Relaxed structures: P6/mmm BaAg5(0001) on P63/mmc Ti2AlC(0001)

1 cell of BaAg5(0001) on 4 of Ti2AlC(0001), with [2-1-10] along [11-20]; the film is strained by +4.8% and +4.8% in the plane and −4.3% along its normal. The learned potential PET-MAD placed the film on the substrate, for up to three pairs of terminations. DFT then relaxed up to 6 Å on each side of the interface, with the rest of the substrate held and the rest of the film rigid, and the same atoms of each slab alone.

The interface (15 Ag, 8 Al, 3 Ba, 8 C and 16 Ti atoms), relaxed in r2SCAN+rVV10:
50
Lattice="6.104 0 0 -3.052 5.2862 0 0 0 38.4" pbc="T T F"
Al 0.006 1.76 6.973
Al 3.058 1.76 6.973
Al -1.52 4.403 6.973
Al 1.532 4.403 6.973
Ti 1.527 0.881 9.206
Ti 4.579 0.881 9.206
Ti 0.001 3.524 9.206
Ti 3.053 3.524 9.206
C -1.525 2.642 10.369
C 1.527 2.642 10.369
C -3.051 5.285 10.369
C 0.001 5.285 10.369
Ti 0.001 1.762 11.515
Ti 3.053 1.762 11.515
Ti -1.525 4.405 11.515
Ti 1.527 4.405 11.515
Al 1.526 0.881 13.764
Al 4.578 0.881 13.764
Al 0 3.524 13.764
Al 3.052 3.524 13.764
Ti -0.002 1.761 16.025
Ti 3.05 1.761 16.023
Ti -1.528 4.405 16.025
Ti 1.525 4.405 16.025
C 3.05 0.002 17.183
C 1.527 2.64 17.181
C 4.573 2.641 17.182
C 3.05 5.286 17.195
Ti 1.527 0.882 18.316
Ti 4.574 0.881 18.316
Ti -0.001 3.522 18.311
Ti 3.05 3.52 18.315
Ag 0.001 1.779 20.559
Ag -1.505 4.386 20.56
Ag 1.509 4.386 20.56
Ba 3.051 1.754 22.304
Ag 3.054 5.28 22.729
Ag -0.002 3.516 22.766
Ag 0.003 1.745 24.873
Ag -1.528 4.403 24.871
Ag 1.533 4.404 24.872
Ba 3.057 1.751 27.026
Ag 0.005 3.513 27.026
Ag 3.057 5.275 27.026
Ag 0 1.75 29.216
Ag -1.523 4.391 29.213
Ag 1.532 4.394 29.212
Ba 3.059 1.754 31.425
Ag 0.01 3.523 31.381
Ag -3.048 5.278 31.388

The strained slab of P6/mmm BaAg5(0001) alone (15 Ag and 3 Ba atoms), relaxed in r2SCAN+rVV10:
18
Lattice="6.104 0 0 -3.052 5.2862 0 0 0 24" pbc="T T F"
Ag -0.002 1.755 6.569
Ag -1.528 4.398 6.568
Ag 1.524 4.397 6.569
Ba 3.053 1.752 8.521
Ag 0 3.516 8.703
Ag 3.055 5.278 8.702
Ag 0 1.749 10.859
Ag -1.524 4.395 10.86
Ag 1.525 4.396 10.858
Ba 3.055 1.751 13.033
Ag 0.003 3.513 13.033
Ag 3.055 5.275 13.033
Ag -0.002 1.75 15.223
Ag -1.526 4.391 15.22
Ag 1.529 4.394 15.218
Ba 3.057 1.754 17.432
Ag 0.008 3.522 17.387
Ag 3.054 5.278 17.394

The interface (15 Ag, 8 Al, 3 Ba, 8 C and 16 Ti atoms), relaxed in r2SCAN+rVV10:
50
Lattice="6.104 0 0 -3.052 5.2862 0 0 0 38.4" pbc="T T F"
Al 0.006 1.76 6.904
Al 3.058 1.76 6.904
Al -1.52 4.403 6.904
Al 1.532 4.403 6.904
Ti 1.527 0.881 9.137
Ti 4.579 0.881 9.137
Ti 0.001 3.524 9.137
Ti 3.053 3.524 9.137
C -1.525 2.642 10.3
C 1.527 2.642 10.3
C -3.051 5.285 10.3
C 0.001 5.285 10.3
Ti 0.001 1.762 11.446
Ti 3.053 1.762 11.446
Ti -1.525 4.405 11.446
Ti 1.527 4.405 11.446
Al 1.526 0.881 13.695
Al 4.578 0.881 13.695
Al 0 3.524 13.695
Al 3.052 3.524 13.695
Ti -0.009 1.766 15.961
Ti 3.058 1.766 15.963
Ti -1.527 4.397 15.963
Ti 1.526 4.404 15.972
C 1.525 2.649 17.125
C 4.577 2.643 17.119
C 0.005 5.282 17.124
C 3.046 5.282 17.126
Ti 1.527 0.88 18.174
Ti 4.578 0.881 18.269
Ti -0.001 3.523 18.269
Ti 3.052 3.523 18.271
Ag 4.569 2.639 20.578
Ag 1.508 4.407 20.58
Ba 1.508 0.88 21.147
Ag 4.562 0.88 22.855
Ag -0.015 3.522 22.855
Ag 3.037 3.521 22.854
Ag 4.569 2.638 25.016
Ag 1.506 4.406 25.015
Ba 1.511 0.879 25.163
Ag 4.563 0.879 27.193
Ag -0.015 3.522 27.193
Ag 3.037 3.522 27.193
Ag 4.564 2.646 29.349
Ag 1.514 4.408 29.35
Ba 1.511 0.88 29.531
Ag 4.559 0.884 31.484
Ag -0.017 3.526 31.485
Ag 3.033 3.526 31.485

The strained slab of P6/mmm BaAg5(0001) alone (15 Ag and 3 Ba atoms), relaxed in r2SCAN+rVV10:
18
Lattice="6.104 0 0 -3.052 5.2862 0 0 0 24" pbc="T T F"
Ba 1.515 0.879 6.565
Ag 4.562 2.644 6.618
Ag 1.52 4.404 6.616
Ag 4.565 0.875 8.784
Ag -0.012 3.52 8.785
Ag 3.041 3.521 8.789
Ba 1.513 0.873 11.015
Ag 4.569 2.637 10.964
Ag 1.515 4.402 10.963
Ag 4.569 0.874 13.144
Ag -0.01 3.517 13.144
Ag 3.042 3.517 13.144
Ag 4.569 2.641 15.3
Ag 1.519 4.403 15.3
Ba 1.516 0.875 15.482
Ag 4.565 0.879 17.434
Ag -0.012 3.521 17.435
Ag 3.038 3.521 17.435

The interface (15 Ag, 8 Al, 3 Ba, 8 C and 16 Ti atoms), relaxed in r2SCAN+rVV10:
50
Lattice="6.104 0 0 -3.052 5.2862 0 0 0 38.4" pbc="T T F"
Ti 0.001 1.76 7.093
Ti 3.053 1.76 7.093
Ti -1.525 4.403 7.093
Ti 1.527 4.403 7.093
C -1.524 2.64 8.243
C 1.528 2.64 8.243
C -3.05 5.283 8.243
C 0.002 5.283 8.243
Ti 1.529 0.878 9.391
Ti 4.581 0.878 9.391
Ti 0.003 3.522 9.391
Ti 3.055 3.522 9.391
Al 0 1.762 11.65
Al 3.052 1.762 11.65
Al -1.526 4.405 11.65
Al 1.526 4.405 11.65
Ti 1.525 0.878 13.921
Ti 4.58 0.878 13.922
Ti 0.001 3.522 13.922
Ti 3.053 3.524 13.921
C -1.524 2.643 15.061
C 1.525 2.642 15.06
C -3.051 5.285 15.068
C 0 5.282 15.061
Ti 0 1.759 16.218
Ti 3.052 1.76 16.201
Ti -1.528 4.405 16.222
Ti 1.527 4.404 16.218
Al 4.502 0.924 18.448
Al 0.012 3.518 18.446
Al 1.605 0.934 18.451
Al 3.043 3.425 18.45
Ag -0.004 1.754 20.43
Ag -1.532 4.404 20.42
Ag 1.532 4.41 20.431
Ba 3.05 1.759 22.261
Ag -0.002 3.525 22.61
Ag -3.046 5.283 22.611
Ag 0.004 1.761 24.748
Ag -1.521 4.404 24.747
Ag 1.527 4.407 24.748
Ba 3.057 1.76 26.907
Ag 0.005 3.522 26.907
Ag -3.047 5.284 26.907
Ag 0 1.759 29.097
Ag -1.523 4.399 29.094
Ag 1.532 4.402 29.092
Ag 0.004 0 31.268
Ba 3.059 1.763 31.306
Ag 0.01 3.531 31.261
